Relaxed surfaces of BiHf3Ru4 (Im-3m)

Miller indices refer to the conventional cell with roughly a = 6.4 Å. A slab's termination, or an adsorbate's site, needn't be the most stable one. Unless it was free, the lattice is the bulk crystal's, which may come from another functional.

A (110) slab (4 Bi, 12 Hf and 16 Ru atoms), relaxed in RPBE with the first 16 atoms held:
32
Lattice="6.5751 0 0 0 9.2987 0 0 0 21.974" pbc="T T F"
Hf 0 2.293 6.28
Hf 3.288 2.357 6.28
Hf 3.288 6.942 6.28
Hf 0 7.006 6.28
Ru 1.745 0 6.414
Ru 4.83 0 6.414
Ru 1.543 4.649 6.414
Ru 5.032 4.649 6.414
Bi 0 0 8.575
Hf 3.288 0 8.575
Ru 1.644 2.325 8.575
Ru 4.931 2.325 8.575
Hf 0 4.649 8.575
Bi 3.288 4.649 8.575
Ru 1.644 6.974 8.575
Ru 4.931 6.974 8.575
Ru 1.633 0 10.915
Ru 4.942 0 10.915
Hf 3.288 2.27 10.935
Hf 0 2.379 10.935
Ru 1.655 4.649 10.915
Ru 4.92 4.649 10.915
Hf 0 6.92 10.935
Hf 3.288 7.028 10.935
Ru 1.644 2.325 13.025
Ru 4.931 2.325 13.025
Ru 1.644 6.974 13.025
Ru 4.931 6.974 13.025
Hf 0 0 13.131
Hf 3.288 4.649 13.131
Bi 3.288 0 13.574
Bi 0 4.649 13.574

A (110) slab (4 Bi, 12 Hf and 16 Ru atoms), relaxed in RPBE with the first 16 atoms held:
32
Lattice="6.5751 0 0 0 9.2987 0 0 0 21.974" pbc="T T F"
Bi 3.288 0 5.941
Bi 0 4.649 5.941
Hf 0 0 6.348
Hf 3.288 4.649 6.348
Ru 1.644 2.325 6.475
Ru 4.931 2.325 6.475
Ru 1.644 6.974 6.475
Ru 4.931 6.974 6.475
Ru 1.644 0 8.575
Ru 4.931 0 8.575
Hf 0 2.325 8.575
Hf 3.288 2.325 8.575
Ru 1.644 4.649 8.575
Ru 4.931 4.649 8.575
Hf 0 6.974 8.575
Hf 3.288 6.974 8.575
Bi 0 0 10.89
Hf 3.288 0 10.942
Ru 1.644 2.325 10.939
Ru 4.931 2.325 10.939
Hf 0 4.649 10.942
Bi 3.288 4.649 10.89
Ru 1.644 6.974 10.939
Ru 4.931 6.974 10.939
Ru 1.737 0 13.083
Ru 4.838 0 13.083
Ru 1.55 4.649 13.083
Ru 5.025 4.649 13.083
Hf 0 2.283 13.218
Hf 3.288 2.366 13.218
Hf 3.288 6.933 13.218
Hf 0 7.015 13.218

A (110) slab with N added as an adsorbate (4 Bi, 12 Hf, 1 N and 16 Ru atoms), relaxed in RPBE with the first 16 atoms held:
33
Lattice="6.5751 0 0 0 9.2987 0 0 0 21.974" pbc="T T F"
Bi 3.288 0 5.941
Bi 0 4.649 5.941
Hf 0 0 6.348
Hf 3.288 4.649 6.348
Ru 1.644 2.325 6.475
Ru 4.931 2.325 6.475
Ru 1.644 6.974 6.475
Ru 4.931 6.974 6.475
Ru 1.644 0 8.575
Ru 4.931 0 8.575
Hf 0 2.325 8.575
Hf 3.288 2.325 8.575
Ru 1.644 4.649 8.575
Ru 4.931 4.649 8.575
Hf 0 6.974 8.575
Hf 3.288 6.974 8.575
Hf 3.296 0.01 10.941
Bi 6.57 0.021 10.901
Ru 1.651 2.326 10.901
Ru 4.934 2.316 10.888
Bi 3.283 4.642 10.899
Ru 1.639 6.984 10.909
Ru 4.931 6.975 10.909
Hf 0.001 4.64 10.957
Ru 5.007 4.699 13.054
Ru 1.564 4.808 13.12
Ru 1.733 9.145 13.067
Ru 4.838 9.226 13.097
Hf 3.262 6.944 13.224
Hf 0.001 7.006 13.221
Hf 0.04 2.305 13.337
Hf 3.268 2.368 13.32
N 1.64 3.038 14.293

A (110) slab with N added as an adsorbate (4 Bi, 12 Hf, 1 N and 16 Ru atoms), relaxed in RPBE with the first 16 atoms held:
33
Lattice="6.5751 0 0 0 9.2987 0 0 0 21.974" pbc="T T F"
Bi 3.288 0 5.941
Bi 0 4.649 5.941
Hf 0 0 6.348
Hf 3.288 4.649 6.348
Ru 1.644 2.325 6.475
Ru 4.931 2.325 6.475
Ru 1.644 6.974 6.475
Ru 4.931 6.974 6.475
Ru 1.644 0 8.575
Ru 4.931 0 8.575
Hf 0 2.325 8.575
Hf 3.288 2.325 8.575
Ru 1.644 4.649 8.575
Ru 4.931 4.649 8.575
Hf 0 6.974 8.575
Hf 3.288 6.974 8.575
Bi 0.002 0.015 10.9
Hf 3.291 0.006 10.949
Ru 1.644 2.325 10.86
Ru 4.931 2.325 10.894
Bi 3.286 4.634 10.9
Hf 6.571 4.644 10.949
Ru 1.644 6.974 10.919
Ru 4.931 6.974 10.94
Ru 1.565 4.724 13.071
Ru 5.009 4.783 13.106
Ru 1.723 9.224 13.071
Ru 4.853 9.165 13.106
Hf 3.306 6.955 13.245
Hf 6.557 6.993 13.245
Hf 6.567 2.299 13.299
Hf 3.295 2.35 13.299
N 4.931 2.325 14.413
